Relaxed point defects in SrBaTi2O6 (R3m)

Each is one defect in a periodic cell, named by the atoms that it adds and removes. Nearby atoms may have rearranged, and its site needn't be the most stable one. Unless it was free, the lattice is the bulk crystal's, which may come from another functional.

O in place of one Ti atom (Ba6O37Sr6Ti11, charge -4), loosely relaxed in r2SCAN:
60
Lattice="5.6037 -6.4706 -4.5926 -2.8019 8.0883 -4.5926 5.6037 6.4706 4.5926" pbc="T T T"
O 2.739 3.204 -7.834
O 4.228 -0.829 -5.823
O 4.261 4.051 -5.765
O 5.643 1.601 -5.737
O 1.397 4.128 -5.722
Sr 0.183 6.409 -5.696
O 2.887 6.427 -5.688
Sr 2.802 1.688 -5.575
Ti 5.593 -6.446 -4.576
Ti 0.044 3.257 -4.561
Ti 5.582 3.289 -4.589
Ti 2.793 8.096 -4.579
O 2.819 -0.045 -3.734
O 1.302 2.53 -3.534
O 4.377 2.52 -3.513
O 0.004 4.914 -3.475
O 5.652 4.925 -3.542
O 4.33 7.284 -3.454
O 4.255 -2.408 -3.43
O 7.018 -2.416 -3.413
Ba 5.483 0.072 -3.397
O 7.058 2.459 -3.411
Ba 2.822 4.757 -3.377
Ba 8.411 4.862 -3.425
O -1.319 7.33 -3.44
O 1.517 7.251 -3.333
O 7.1 7.288 -3.317
Ti 5.62 -3.239 -2.319
Ti 8.372 1.64 -2.307
Ti -0.024 6.526 -2.271
Ti 5.609 6.509 -2.302
Ti 2.798 11.367 -2.229
O 1.396 0.106 -1.364
Sr -0.057 3.401 -1.257
Sr 8.385 -1.572 -1.163
O 7.034 0.814 -1.153
Sr 5.449 3.143 -1.196
O 6.918 5.468 -1.179
O 4.186 5.798 -1.163
O 5.661 8.102 -1.167
O 1.48 10.402 -1.196
O 4.195 10.525 -1.169
O 9.813 0.712 -1.094
O 8.523 3.168 -1.136
O 1.364 5.647 -1.099
Sr 2.803 8.118 -1.134
O 4.29 0.639 -1.025
O 2.989 3.426 -1.025
O 2.633 12.816 -1.028
O 1.188 1.4 -0.779
Ti 2.782 4.86 -0.006
Ti 8.332 4.875 0.023
O 5.653 1.633 1.123
Ba 2.885 1.651 1.121
Ba 5.621 6.543 1.096
Ba 8.408 1.64 1.163
O 4.239 4.112 1.219
O 7.049 4.073 1.229
O 2.819 6.531 1.178
O 4.204 8.917 1.153

O in place of one Ti atom (Ba6O37Sr6Ti11, charge -6), loosely relaxed in r2SCAN:
60
Lattice="5.6037 -6.4706 -4.5926 -2.8019 8.0883 -4.5926 5.6037 6.4706 4.5926" pbc="T T T"
O 2.634 1.563 -7.48
Ti 2.83 4.925 -6.814
O 4.2 -0.806 -5.723
O 5.581 1.569 -5.714
O 1.409 4.104 -5.742
O 4.186 4.059 -5.684
O 2.845 6.549 -5.624
Sr 2.835 1.609 -5.357
Ti -0.017 3.266 -4.579
Ti 5.628 3.275 -4.488
Ti 2.823 8.084 -4.433
O 6.325 6.788 -3.762
O 5.672 -4.135 -3.682
O -0.835 6.968 -3.692
O 7.023 2.429 -3.524
Ba 8.401 5.324 -3.485
Ba 6.096 9.41 -3.49
O 2.744 -0.027 -3.427
Ba 5.612 0.02 -3.392
O 1.416 2.446 -3.44
O 4.251 2.35 -3.397
O 0.084 4.692 -3.377
Ba 2.809 4.852 -3.404
Ba -0.34 9.502 -3.439
O 4.115 -2.233 -3.314
O 7.145 -2.207 -3.241
O 5.484 4.582 -3.199
O 1.579 7.288 -3.205
O 4.066 7.437 -3.221
Ti 8.408 1.663 -2.283
Ti 2.804 11.281 -2.308
Ti 2.792 1.569 -2.186
Ti 0.036 6.477 -2.247
Ti 5.586 6.455 -2.2
Sr 8.57 -1.515 -1.381
O 9.719 0.868 -1.357
Sr 2.692 -1.603 -1.296
O 1.436 0.893 -1.267
Sr -0.007 3.152 -1.316
O 6.998 0.891 -1.15
O 8.472 3.288 -1.193
O 4.223 10.455 -1.209
O 4.144 0.731 -1.105
O 2.83 3.222 -1.1
Sr 5.595 3.184 -1.055
O 1.371 5.503 -1.094
O 6.973 5.636 -1.117
O 4.123 5.68 -1.12
Sr 2.82 8.126 -1.084
O 5.658 8.055 -1.103
O 1.364 10.531 -1.136
Ti 2.782 4.835 0.022
Ti 8.424 4.8 0.023
O 5.486 1.661 1.062
O 7.018 3.961 1.053
O 4.221 4.061 1.099
O 2.795 6.561 1.053
O 4.201 8.942 1.07
Ba 5.603 6.474 1.234
O 5.66 4.719 3.237

O in place of one Ti atom (Ba6O37Sr6Ti11, charge -1, atomic moments summing to 0.9 μB), loosely relaxed in r2SCAN:
60
Lattice="5.6037 -6.4706 -4.5926 -2.8019 8.0883 -4.5926 5.6037 6.4706 4.5926" pbc="T T T"
O 2.613 1.82 -7.817
Ti 2.77 4.928 -6.721
O 4.129 3.952 -5.785
O 1.405 4.069 -5.752
O 4.221 -0.805 -5.717
O 5.615 1.572 -5.726
O 2.883 6.451 -5.735
Sr 2.836 1.581 -5.36
Ti 5.628 3.271 -4.524
Ti 2.776 8.117 -4.505
O 5.405 -4.922 -3.599
O 7.094 7.54 -3.571
O 4.228 -2.475 -3.469
O 6.977 -2.546 -3.477
O 1.448 2.407 -3.462
O 7.003 2.471 -3.532
O 5.673 4.944 -3.512
Ba 8.438 4.955 -3.451
O -1.058 7.071 -3.529
O 4.35 7.29 -3.483
O 2.833 -0.034 -3.426
Ba 5.59 0.002 -3.399
O 4.291 2.467 -3.43
O 0.061 4.728 -3.377
Ba 2.818 4.839 -3.392
Ba -0.076 9.602 -3.415
O 1.582 7.243 -3.344
Ti 2.724 11.339 -2.251
Ti 2.763 1.615 -2.183
Ti 8.374 1.625 -2.242
Ti 0.002 6.452 -2.193
Ti 5.515 6.465 -2.129
O 9.659 0.919 -1.275
O 1.488 0.922 -1.204
O 6.954 0.87 -1.174
Sr -0.05 3.127 -1.156
O 8.371 3.303 -1.197
O 7.038 5.732 -1.174
O 5.675 8.085 -1.17
O 1.378 10.466 -1.202
O 2.761 12.803 -1.245
Sr 2.619 -1.551 -1.146
Sr 8.522 -1.487 -1.091
O 4.209 0.728 -1.1
O 2.908 3.244 -1.146
Sr 5.578 3.207 -1.093
O 1.447 5.58 -1.105
O 4.229 5.696 -1.129
Sr 2.755 8.115 -1.072
O 4.221 10.499 -1.148
Ti 8.391 4.827 0.026
Ti 5.558 9.726 0.049
Ti 2.715 4.794 0.09
O 5.607 1.58 1.116
O 4.194 4.001 1.111
O 7.006 4.05 1.085
O 2.753 6.411 1.146
O 4.189 8.888 1.065
Ba 8.327 1.665 1.162
Ba 5.588 6.475 1.301

O in place of one Ti atom (Ba6O37Sr6Ti11, charge -3, atomic moments summing to 0.9 μB), loosely relaxed in r2SCAN:
60
Lattice="5.6037 -6.4706 -4.5926 -2.8019 8.0883 -4.5926 5.6037 6.4706 4.5926" pbc="T T T"
O 2.841 3.201 -7.972
Ti 2.788 4.838 -6.89
O 4.218 -0.792 -5.815
O 5.648 1.624 -5.759
O 1.422 4.09 -5.784
O 4.251 4.062 -5.758
Sr 0.111 6.369 -5.698
O 2.842 6.425 -5.716
Sr 2.786 1.636 -5.519
Ti 5.564 3.271 -4.581
Ti 2.771 8.06 -4.565
Ti 0.002 3.217 -4.542
Ti 8.297 8.034 -4.477
O 2.825 -0.097 -3.64
O 1.32 2.497 -3.611
O 4.265 -2.448 -3.471
O 4.361 2.509 -3.527
O 0.019 4.898 -3.465
O 5.645 4.896 -3.488
O 4.323 7.244 -3.476
O -1.324 7.305 -3.472
O 7.028 -2.398 -3.392
Ba 5.487 0.056 -3.376
O 7.058 2.423 -3.433
Ba 2.789 4.745 -3.365
Ba 8.4 4.838 -3.432
O 1.506 7.245 -3.355
O 7.081 7.291 -3.364
O 2.859 9.7 -3.408
Ba 5.589 9.719 -3.434
Ti 8.349 1.623 -2.288
Ti -0.032 6.518 -2.272
Ti 2.797 11.337 -2.252
Ti 5.526 6.459 -2.249
O 1.543 0.283 -1.36
Sr 8.366 -1.622 -1.155
Sr 5.434 3.131 -1.171
O 8.483 3.193 -1.17
Sr -0.128 3.405 -1.184
O 6.958 5.571 -1.174
O 5.606 8.1 -1.194
O 1.475 10.489 -1.17
O 4.222 10.58 -1.167
O 7.071 0.791 -1.139
O 9.901 0.797 -1.087
O 1.363 5.678 -1.083
O 4.194 5.776 -1.146
Sr 2.772 8.108 -1.111
O 2.747 12.919 -1.064
O 4.339 0.715 -1.014
O 1.393 1.555 -0.993
O 2.952 3.45 -1.03
Ti 2.734 4.85 0.035
Ti 8.32 4.872 0.027
Ba 2.874 1.639 1.137
O 4.21 8.919 1.135
O 7.035 4.047 1.178
O 4.247 4.092 1.219
O 2.843 6.522 1.197
Ba 5.624 6.515 1.156

O in place of one Ti atom (Ba6O37Sr6Ti11, charge -5, atomic moments summing to 0.9 μB), relaxed in r2SCAN:
60
Lattice="5.6037 -6.4706 -4.5926 -2.8019 8.0883 -4.5926 5.6037 6.4706 4.5926" pbc="T T T"
O 4.25 -0.815 -5.691
O 5.737 1.591 -5.712
O 4.232 4.034 -5.715
O 1.394 4.076 -5.732
O 2.963 6.527 -5.687
Sr -0.124 6.571 -5.665
Sr 3.107 1.65 -5.626
Ti 2.805 -1.601 -4.566
Ti 0.026 3.201 -4.602
Ti 2.851 8.103 -4.56
Ti 5.665 3.288 -4.506
O 6.574 6.544 -3.958
O 5.649 -4.556 -3.466
O 2.794 0.024 -3.496
O 4.271 2.338 -3.5
O 1.464 2.485 -3.486
O 7.064 2.477 -3.482
O 0.036 4.878 -3.46
Ba 2.828 4.874 -3.458
Ba 8.479 4.974 -3.453
O 1.453 7.271 -3.454
O 7.068 -2.356 -3.44
Ba 5.651 0.006 -3.434
O 4.182 -2.308 -3.329
O -1.251 7.256 -3.303
O 4.155 7.372 -3.3
O 5.475 4.623 -3.222
O 7.03 7.825 -2.532
Ti 5.599 -3.236 -2.296
Ti 2.838 1.614 -2.26
Ti 8.483 1.681 -2.279
Ti 0.016 6.479 -2.314
Ti 5.696 6.534 -2.305
Ti 2.812 11.343 -2.253
Sr 8.403 -1.501 -1.423
O 9.678 0.835 -1.261
O 1.518 0.934 -1.259
O 4.209 0.744 -1.172
O 6.978 0.888 -1.159
O 2.94 3.241 -1.171
O 1.461 5.58 -1.154
O 4.207 10.435 -1.168
Sr 0.043 3.096 -1.108
Sr 5.638 3.265 -1.082
O 8.471 3.28 -1.122
O 6.988 5.574 -1.112
O 4.205 5.659 -1.108
Sr 2.822 8.108 -1.147
O 1.396 10.547 -1.139
O 5.358 8.048 -0.889
Ti 2.853 4.897 -0.057
Ba 2.724 1.59 1.126
O 5.571 1.621 1.087
Ba 8.5 1.616 1.083
O 7.049 4.004 1.1
O 2.811 6.545 1.07
O 4.226 4.061 1.151
Ba 5.631 6.484 1.28
O 4.252 9.023 1.265
O 5.797 4.72 3.318

Ba in place of one O atom (Ba7O35Sr6Ti12, charge +4), loosely relaxed in r2SCAN:
60
Lattice="5.6037 -6.4706 -4.5926 -2.8019 8.0883 -4.5926 5.6037 6.4706 4.5926" pbc="T T T"
O 2.764 3.157 -8.008
Ti 2.721 4.891 -6.782
O 5.424 1.657 -5.801
O 4.188 4.126 -5.751
O 4.124 -0.783 -5.732
O 1.407 4.082 -5.704
Sr 0.08 6.539 -5.668
Sr 2.744 1.609 -5.639
Sr 5.471 6.491 -5.546
Ti 5.538 3.225 -4.688
Ti 2.776 -1.647 -4.475
Ti 8.273 8.046 -4.486
Ti 0.109 3.185 -4.38
Ti 2.779 8.133 -4.448
O 7.13 2.334 -3.628
O 4.207 -2.458 -3.473
O 7.045 -2.41 -3.487
O 1.516 2.393 -3.46
O 4.26 2.472 -3.462
O 5.632 4.831 -3.464
O -1.427 7.173 -3.535
O 1.366 7.323 -3.51
O 2.836 -0.063 -3.367
Ba 5.503 0.047 -3.375
Ba 2.819 4.896 -3.439
O 7.013 7.222 -3.396
O 4.184 7.275 -3.43
Ba -0.253 9.503 -3.375
Ba 5.623 9.662 -3.383
O 0.058 4.789 -3.289
Ba 8.376 4.811 -3.328
O 2.883 9.685 -3.277
Ti 8.479 1.507 -2.254
Ti -0.206 6.446 -2.304
Ti 5.559 6.427 -2.155
Ti 2.821 1.693 -2.14
Ti 3.104 11.211 -1.861
Sr 6.005 3.081 -1.714
O 1.386 10.61 -1.288
O 5.54 -1.568 -1.179
O 7.058 0.802 -1.181
O 8.44 3.164 -1.158
O 2.65 3.374 -1.164
O 9.826 0.749 -1.109
O 1.467 0.84 -1.143
O 6.895 5.522 -1.057
O 4.11 5.667 -1.109
O 1.284 5.99 -1.132
O 5.643 8.035 -1.108
Sr 2.836 8.116 -1.127
O 4.286 1.135 -1.025
Sr -0.12 3.144 -1.033
O 4.305 10.453 -0.888
Ti 2.374 5.106 -0.134
Ba 4.461 3.686 0.581
O 2.94 6.296 1.22
O 4.333 8.838 1.246
O 7 3.978 1.285
Ba 5.734 6.567 1.254
O 5.563 4.817 3.403

Sr in place of one O atom (Ba6O35Sr7Ti12, charge +4), loosely relaxed in r2SCAN:
60
Lattice="5.6037 -6.4706 -4.5926 -2.8019 8.0883 -4.5926 5.6037 6.4706 4.5926" pbc="T T T"
Ti 2.712 4.774 -6.801
O 1.403 4.049 -5.763
O 4.178 -0.795 -5.741
Sr 2.813 1.629 -5.715
O 5.659 1.625 -5.725
O 4.16 4.026 -5.699
O 2.744 6.468 -5.687
Sr 5.108 6.364 -5.155
Ti 2.851 -1.687 -4.587
Ti 8.356 8.016 -4.594
Ti 5.525 3.189 -4.484
Ti 2.689 8.095 -4.483
Ti 0.035 3.277 -4.404
O 5.581 -4.798 -3.497
O 7.035 2.48 -3.457
O -0.038 4.926 -3.544
O 6.974 7.241 -3.47
Ba 5.65 9.62 -3.455
O 4.218 -2.414 -3.442
O 2.867 0.026 -3.391
Ba 5.6 -0.035 -3.393
O 4.257 2.416 -3.422
O 1.483 2.522 -3.41
Ba 2.749 4.839 -3.431
O 5.559 4.809 -3.37
Ba 8.368 4.843 -3.414
O -1.452 7.346 -3.36
O 1.349 7.323 -3.437
Ba -0.07 9.714 -3.39
O 7.362 -2.308 -3.333
O 4.08 7.303 -3.255
Ti 8.349 1.531 -2.316
Ti -0.154 6.556 -2.29
Ti 2.855 1.57 -2.191
Ti 3.113 11.086 -2.15
Ti 5.631 6.462 -2.108
O 9.795 0.557 -1.261
O 1.274 5.585 -1.255
O 1.406 10.857 -1.346
Sr 5.7 3.2 -1.194
Sr 2.861 -1.554 -1.106
O 4.223 0.826 -1.108
O 7.043 0.78 -1.149
O 1.438 0.885 -1.132
Sr -0.116 3.144 -1.103
O 2.916 3.248 -1.082
O 8.448 3.212 -1.084
O 7.038 5.65 -1.135
O 5.704 8.043 -1.123
Sr 2.787 8.052 -1.094
O 4.242 10.26 -1.112
O 3.069 12.936 -1.095
O 4.277 5.551 -0.904
Ti 2.555 4.883 -0.286
O 2.775 6.621 0.985
O 5.559 1.695 1.121
O 6.852 4.072 1.136
Ba 5.931 6.731 1.088
O 4.312 8.937 1.254
Sr 4.038 4.896 1.96

Sr in place of one Ti atom (Ba6O36Sr7Ti11, charge -2), loosely relaxed in r2SCAN:
60
Lattice="5.6037 -6.4706 -4.5926 -2.8019 8.0883 -4.5926 5.6037 6.4706 4.5926" pbc="T T T"
Sr 2.799 1.603 -9.137
Ti 2.817 4.885 -6.836
O 4.219 -0.94 -5.749
O 5.513 1.544 -5.651
O 1.417 3.965 -5.75
O 4.187 4.032 -5.725
Sr 0.115 6.439 -5.656
Sr 2.849 1.679 -5.568
O 2.737 6.487 -5.63
Ti 5.648 3.272 -4.564
Ti 2.807 -1.563 -4.516
Ti 0.011 3.221 -4.521
Ti 2.836 8.11 -4.546
O 5.643 -4.445 -3.55
O 2.871 0.09 -3.641
O 1.412 2.407 -3.474
O 5.659 4.933 -3.533
O 4.287 7.298 -3.46
Ba 5.61 0.024 -3.397
O 4.242 2.501 -3.384
O 6.967 2.479 -3.424
O 0.099 4.8 -3.439
Ba 2.821 4.862 -3.396
Ba 8.417 4.878 -3.389
O -1.112 7.109 -3.419
Ba 0.01 9.698 -3.429
Ba 5.628 9.72 -3.397
O 4.142 -2.309 -3.321
O 7.072 -2.281 -3.263
O 1.529 7.319 -3.276
O 7.027 7.347 -2.879
Ti 2.841 11.299 -2.266
Ti 2.836 1.653 -2.238
Ti 8.383 1.699 -2.249
Ti 0.052 6.481 -2.202
Ti 5.6 6.473 -2.214
O 1.648 0.593 -1.39
O 9.54 0.754 -1.264
Sr 8.311 -1.59 -1.158
O 6.94 0.797 -1.168
O 4.155 5.565 -1.161
O 1.395 10.271 -1.197
O 2.395 12.657 -1.177
O 4.24 0.83 -1.118
O 2.665 3.166 -1.112
Sr 5.606 3.236 -1.09
O 8.329 3.208 -1.065
Sr 0.001 3.351 -1.147
O 1.389 5.557 -1.097
Sr 2.815 8.09 -1.108
O 4.201 10.535 -1.101
O 6.889 5.503 -1.04
O 5.376 8.048 -0.991
Ti 2.817 4.889 0.07
O 4.21 3.972 1.047
O 2.805 6.542 1.018
O 5.655 1.625 1.12
Ba 5.581 6.459 1.195
O 7.034 4.1 1.316
O 4.198 9.002 1.272

Ti in place of one O atom (Ba6O35Sr6Ti13, charge +2), loosely relaxed in r2SCAN:
60
Lattice="5.6037 -6.4706 -4.5926 -2.8019 8.0883 -4.5926 5.6037 6.4706 4.5926" pbc="T T T"
Ti 2.809 1.755 -9.081
O 2.848 3.158 -7.923
O 5.483 1.587 -5.808
O 4.38 4.222 -5.797
O 4.185 -0.819 -5.728
Sr 2.823 1.629 -5.701
O 1.434 4.051 -5.664
Sr 5.48 7.044 -5.099
Ti 2.889 -1.531 -4.552
Ti 5.648 3.309 -4.618
Ti 0.096 3.266 -4.501
O 6.998 -2.621 -3.565
O -1.417 7.165 -3.583
Ba -0.01 9.508 -3.577
O 7.078 2.327 -3.492
O 4.202 2.413 -3.479
Ba 8.39 4.881 -3.465
O 1.378 7.252 -3.482
O 4.214 -2.424 -3.436
O 2.835 -0.017 -3.422
Ba 5.688 0.012 -3.426
O 1.422 2.401 -3.425
O 5.652 4.825 -3.42
Ba 2.859 4.894 -3.443
O 0.02 4.778 -3.346
O 7.025 7.312 -3.3
Ba 5.648 9.804 -3.317
O 4.126 7.347 -3.248
Ti 2.867 1.635 -2.355
Ti 5.712 -3.136 -2.263
Ti -0.007 6.499 -2.283
Ti 2.959 11.246 -2.305
Ti 8.421 1.79 -2.184
Ti 5.666 6.516 -2.105
O 1.385 10.34 -1.283
O 4.213 0.774 -1.172
O 2.86 3.173 -1.18
Sr 5.644 3.224 -1.201
Sr 0.015 3.259 -1.153
O 8.371 3.283 -1.152
Sr 2.915 -1.606 -1.144
O 5.662 -1.584 -1.15
O 1.348 0.723 -1.133
O 6.989 0.895 -1.115
O 4.264 5.592 -1.051
O 1.401 5.72 -1.106
O 7.012 5.689 -1.081
O 5.593 8.093 -1.067
Sr 2.842 8.153 -1.147
O 4.21 10.557 -1.069
O 9.795 0.91 -1.012
Ti 2.784 4.809 -0.174
Ti 5.551 0.066 0.039
O 5.577 1.645 1.089
O 6.958 4.071 1.18
Ba 5.59 6.472 1.244
O 4.183 8.822 1.196
O 2.981 5.744 1.499
Ti 3.161 3.865 2.281
O 4.934 4.648 3.145

Ti in place of one O atom (Ba6O35Sr6Ti13, charge +4), loosely relaxed in r2SCAN:
60
Lattice="5.6037 -6.4706 -4.5926 -2.8019 8.0883 -4.5926 5.6037 6.4706 4.5926" pbc="T T T"
Ti 2.757 1.601 -9.039
Ti 3.912 2.608 -6.324
O 5.714 1.784 -5.922
O 2.227 3.678 -5.829
O 4.228 -0.813 -5.682
Sr -0.041 6.54 -5.677
O 2.92 6.454 -5.735
Sr 2.143 1.159 -5.309
Ti 5.826 3.322 -4.49
Ti 2.77 8.106 -4.544
O 4.086 2.574 -4.29
O 1.385 7.315 -3.569
O 5.875 -4.805 -3.464
O 7.038 -2.374 -3.503
Ba 5.562 0.101 -3.462
Ba 2.743 4.815 -3.456
O -0.012 4.926 -3.482
O 5.531 4.893 -3.499
O 4.174 -2.465 -3.365
O 2.794 -0.031 -3.353
O 4.172 7.28 -3.393
O 2.881 9.72 -3.398
O 1.28 2.409 -3.332
O 6.946 2.433 -3.329
Ba 8.406 4.922 -3.317
O 6.979 7.316 -3.332
Ba 5.653 9.694 -3.307
O -1.496 7.468 -3.154
Ti 5.628 -3.014 -2.377
Ti 5.427 6.441 -2.305
Ti 2.673 1.574 -2.155
Ti -0.004 6.439 -2.227
Ti 2.892 11.33 -2.18
Ti 8.362 1.594 -2.112
O 4.304 0.908 -1.218
O 2.877 3.242 -1.232
O 1.398 5.759 -1.157
Sr 8.459 -1.543 -1.112
O 1.492 0.766 -1.073
O 7.077 0.777 -1.083
O 9.846 0.829 -1.061
Sr 0.002 3.252 -1.062
O 6.908 5.484 -1.073
O 4.17 5.678 -1.15
Sr 2.775 8.059 -1.149
O 1.469 10.594 -1.108
O 4.293 10.579 -1.1
O 8.415 3.204 -1.048
Sr 5.614 3.273 -0.991
O 5.445 8.107 -1.042
O 2.881 12.976 -1.016
Ti 8.348 4.777 0.076
Ti 2.829 4.937 0.071
Ti 5.405 9.628 0.204
Ba 3.038 1.77 1.025
O 4.23 4.111 1.171
O 7.029 4.051 1.243
O 2.811 6.506 1.167
O 4.126 8.968 1.247
Ba 5.513 6.418 1.292

Ti in place of one O atom (Ba6O35Sr6Ti13, charge +6), loosely relaxed in r2SCAN:
60
Lattice="5.6037 -6.4706 -4.5926 -2.8019 8.0883 -4.5926 5.6037 6.4706 4.5926" pbc="T T T"
O 4.057 1.067 -7.713
Ti 3.797 2.732 -6.628
O 2.236 3.54 -5.887
O 4.71 4.209 -5.924
O 4.211 -0.877 -5.668
O 5.408 1.804 -5.749
O 2.807 6.475 -5.653
Sr 2.351 1.104 -5.301
Ti 2.876 8.134 -4.556
Ti 5.551 3.19 -4.332
O 5.959 -4.658 -3.605
Ba 5.622 0.088 -3.461
O 7.071 2.495 -3.533
O 5.681 4.912 -3.513
O 0.039 4.962 -3.495
O 7.031 -2.227 -3.435
O 4.214 2.508 -3.365
Ba 2.784 4.839 -3.441
Ba 8.455 4.89 -3.363
O 4.227 7.277 -3.397
O 1.384 7.356 -3.417
O 4.205 -2.444 -3.305
O 2.857 -0.006 -3.306
O 1.383 2.415 -3.343
O 7.035 7.337 -3.33
O 2.895 9.722 -3.312
Ba 5.735 9.679 -3.332
Ti 5.686 -2.913 -2.365
Ti 5.563 6.445 -2.333
Ti 0.108 6.47 -2.298
Ti 2.761 1.536 -2.219
Ti 8.435 1.541 -2.221
O 1.411 5.803 -1.15
Sr 2.877 -1.526 -1.118
Sr 8.437 -1.524 -1.131
O 1.511 0.686 -1.084
O 7.068 0.805 -1.102
O 9.868 0.817 -1.077
O 4.334 0.865 -1.13
O 8.421 3.191 -1.057
Sr 0.097 3.253 -1.127
O 2.783 3.305 -1.086
Sr 5.669 3.265 -1.105
O 6.967 5.5 -1.061
O 4.217 5.657 -1.146
Sr 2.901 7.992 -1.13
O 4.225 10.511 -1.066
O 5.565 8.088 -1.033
O 2.8 12.886 -1.017
Ti 8.496 4.739 -0.067
Ti 2.885 4.853 -0.002
Ti 2.794 14.486 -0.013
Ti 5.481 9.6 0.165
Ba 3.127 1.724 0.974
O 4.263 4.053 1.248
Ba 5.582 6.419 1.227
O 2.871 6.557 1.193
O 7.106 4.059 1.27
O 4.244 8.96 1.278
Ti 5.864 3.299 2.242

Ti in place of one O atom (Ba6O35Sr6Ti13, charge +3, atomic moments summing to 0.9 μB), loosely relaxed in r2SCAN:
60
Lattice="5.6037 -6.4706 -4.5926 -2.8019 8.0883 -4.5926 5.6037 6.4706 4.5926" pbc="T T T"
Ti 2.804 1.757 -9.084
O 2.847 3.157 -7.931
O 5.483 1.581 -5.81
O 4.397 4.241 -5.805
O 4.19 -0.828 -5.729
Sr 2.82 1.626 -5.701
O 1.456 4.043 -5.67
Sr 5.47 7.058 -5.094
Ti 2.888 -1.528 -4.553
Ti 5.656 3.299 -4.592
Ti 0.095 3.271 -4.494
O -1.414 7.163 -3.574
Ba -0.022 9.495 -3.579
O 7.016 -2.628 -3.538
O 7.062 2.346 -3.501
O 4.194 2.415 -3.491
Ba 2.857 4.894 -3.457
Ba 8.392 4.886 -3.461
O 1.375 7.252 -3.479
O 4.235 -2.428 -3.434
O 2.841 -0.016 -3.426
Ba 5.687 0.014 -3.424
O 1.417 2.392 -3.417
O 0.022 4.776 -3.356
O 5.647 4.816 -3.426
O 7.023 7.307 -3.307
O 4.116 7.354 -3.252
Ba 5.66 9.802 -3.317
Ti 2.864 1.638 -2.354
Ti 5.689 -3.145 -2.25
Ti -0.025 6.508 -2.286
Ti 2.986 11.245 -2.298
Ti 8.43 1.79 -2.181
Ti 5.672 6.526 -2.102
O 1.369 10.346 -1.279
O 5.67 -1.588 -1.152
O 4.207 0.772 -1.171
O 2.854 3.176 -1.177
Sr 5.647 3.229 -1.197
Sr 2.914 -1.599 -1.137
O 1.351 0.714 -1.134
O 6.982 0.9 -1.113
Sr 0.011 3.252 -1.145
O 8.367 3.28 -1.15
O 4.257 5.594 -1.053
O 1.403 5.723 -1.114
O 7.017 5.684 -1.08
Sr 2.834 8.149 -1.145
O 5.593 8.089 -1.069
O 4.212 10.549 -1.069
O 9.79 0.908 -1.021
Ti 2.775 4.828 -0.191
Ti 5.55 0.072 0.043
O 5.569 1.655 1.093
O 6.978 4.072 1.195
Ba 5.59 6.475 1.242
O 4.178 8.829 1.193
O 2.979 5.746 1.482
Ti 3.176 3.851 2.28
O 4.934 4.639 3.129

Ti in place of one O atom (Ba6O35Sr6Ti13, charge +5, atomic moments summing to 0.9 μB), loosely relaxed in r2SCAN:
60
Lattice="5.6037 -6.4706 -4.5926 -2.8019 8.0883 -4.5926 5.6037 6.4706 4.5926" pbc="T T T"
Ti 3.738 2.786 -6.607
O 4.718 4.246 -5.871
O 5.432 1.821 -5.757
O 2.137 3.574 -5.845
O 4.223 -0.865 -5.672
O 2.794 6.503 -5.659
Sr 2.38 1.107 -5.309
Ti 2.927 -1.731 -4.627
Ti 2.877 8.108 -4.564
Ti 5.549 3.183 -4.337
O 5.847 -4.689 -3.656
O 7.082 2.494 -3.543
O 5.691 4.901 -3.49
O 0.046 4.97 -3.497
O 7.054 -2.255 -3.449
Ba 5.633 0.062 -3.447
O 4.208 2.497 -3.372
Ba 2.793 4.843 -3.438
O 4.232 7.277 -3.401
O 1.388 7.358 -3.417
O 4.199 -2.436 -3.328
O 2.853 -0.014 -3.321
O 1.385 2.409 -3.34
Ba 8.466 4.894 -3.344
O 7.035 7.334 -3.324
O 2.879 9.725 -3.293
Ba 5.735 9.678 -3.333
O -1.524 7.531 -3.151
Ti 5.715 -2.976 -2.356
Ti 5.579 6.438 -2.321
Ti 0.098 6.489 -2.299
Ti 2.775 1.538 -2.203
Ti 8.443 1.553 -2.216
O 1.415 5.804 -1.15
Sr 2.885 -1.538 -1.121
Sr 8.449 -1.516 -1.127
O 1.508 0.678 -1.096
O 7.059 0.821 -1.106
O 9.853 0.794 -1.101
O 4.32 0.88 -1.137
O 8.425 3.193 -1.073
Sr 0.092 3.253 -1.125
O 2.778 3.296 -1.099
Sr 5.675 3.267 -1.087
O 6.965 5.514 -1.066
O 4.218 5.653 -1.145
Sr 2.906 7.996 -1.13
O 4.24 10.51 -1.063
O 5.565 8.08 -1.031
O 2.788 12.872 -1.022
Ti 2.876 4.862 -0.005
Ti 2.806 14.503 0.009
Ti 5.509 9.601 0.159
Ba 3.118 1.72 0.972
O 4.272 4.045 1.247
Ba 5.587 6.413 1.232
O 2.867 6.549 1.177
O 7.106 4.057 1.256
O 4.258 8.96 1.269
Ti 5.864 3.306 2.242
